Relaxed structures: Fm-3m PbF2(110) on Pm-3m BaZrO3(110)

1 cell of PbF2(110) on 1 of BaZrO3(110), with [1-10] along [001]; the film is strained by +0.7% and +0.7% in the plane and −0.7% along its normal. The learned potential PET-MAD placed the film on the substrate, for up to three pairs of terminations. DFT then relaxed up to 6 Å on each side of the interface, with the rest of the substrate held and the rest of the film rigid, and the same atoms of each slab alone.

The interface (7 Ba, 18 F, 21 O, 9 Pb and 7 Zr atoms), relaxed in r2SCAN+rVV10:
62
Lattice="4.1947 0 0 0 5.9322 0 0 0 51.2" pbc="T T F"
O 2.1 4.788 6.68
O 0.003 2.798 7.622
Ba 0.002 0.053 7.674
Zr 2.099 3.191 7.747
O 2.098 1.334 9.068
O 2.096 4.259 9.394
Zr 2.097 0.036 10.678
Ba 0.001 2.973 10.724
O 0.001 5.914 10.676
O 2.097 1.483 12.176
O 2.097 4.449 12.176
Ba 0 0 13.659
O 0 2.966 13.659
Zr 2.097 2.966 13.659
O 2.097 1.483 15.142
O 2.097 4.449 15.142
O 0 0 16.625
Zr 2.097 0 16.625
Ba 0 2.966 16.625
O 2.097 1.483 18.108
O 2.097 4.449 18.108
Ba 0 0 19.591
O 0 2.966 19.591
Zr 2.097 2.966 19.591
O 2.097 1.483 21.074
O 2.097 4.449 21.074
O 0.001 0.001 22.533
Ba 4.183 2.98 22.513
Zr 2.097 0.014 22.57
O 2.082 4.362 23.956
O 2.122 1.379 24.127
Zr 2.059 3.025 25.44
O 0 2.893 25.516
Ba 0.01 0.091 25.787
O 2.219 4.38 26.94
F 2.122 1.474 26.974
Pb 3.789 3.471 28.27
F 4.114 5.692 28.671
F 2.09 3.394 29.839
Pb 1.901 0.758 30.005
F 4.039 1.435 30.95
F 1.907 5.411 31.913
Pb 3.961 3.59 32.117
F 1.899 2.483 32.426
Pb 1.88 0.688 34.117
F 3.977 2.163 34.117
F 3.978 5.146 34.117
F 1.881 2.18 36.187
Pb 3.977 3.655 36.187
F 1.879 5.13 36.186
Pb 1.88 0.688 38.256
F 3.977 2.163 38.256
F 3.978 5.146 38.257
F 1.882 2.191 40.313
Pb 3.973 3.651 40.299
F 1.881 5.11 40.307
Pb 1.875 0.689 42.53
F 3.973 2.237 42.513
F 3.974 5.071 42.502
F 1.883 5.044 44.327
F 1.888 2.265 44.35
Pb 3.954 3.658 44.393

The strained slab of Fm-3m PbF2(110) alone (18 F and 9 Pb atoms), relaxed in r2SCAN+rVV10:
27
Lattice="4.1947 0 0 0 5.9322 0 0 0 30.24" pbc="T T F"
F 1.889 2.264 7.006
Pb 3.967 3.651 6.95
F 1.888 5.038 7.005
Pb 1.882 0.687 8.798
F 3.979 2.233 8.814
F 3.979 5.074 8.814
F 1.886 2.197 11.008
Pb 3.982 3.655 11.022
F 1.887 5.112 11.009
Pb 1.887 0.688 13.046
F 3.983 2.163 13.045
F 3.985 5.146 13.046
F 1.887 2.18 15.116
Pb 3.984 3.655 15.115
F 1.886 5.13 15.115
Pb 1.887 0.688 17.185
F 3.983 2.163 17.184
F 3.985 5.146 17.185
F 1.889 2.191 19.241
Pb 3.979 3.651 19.228
F 1.888 5.11 19.236
F 3.979 2.237 21.441
F 3.981 5.071 21.43
Pb 1.881 0.689 21.459
F 1.895 2.265 23.279
Pb 3.961 3.658 23.322
F 1.89 5.044 23.256
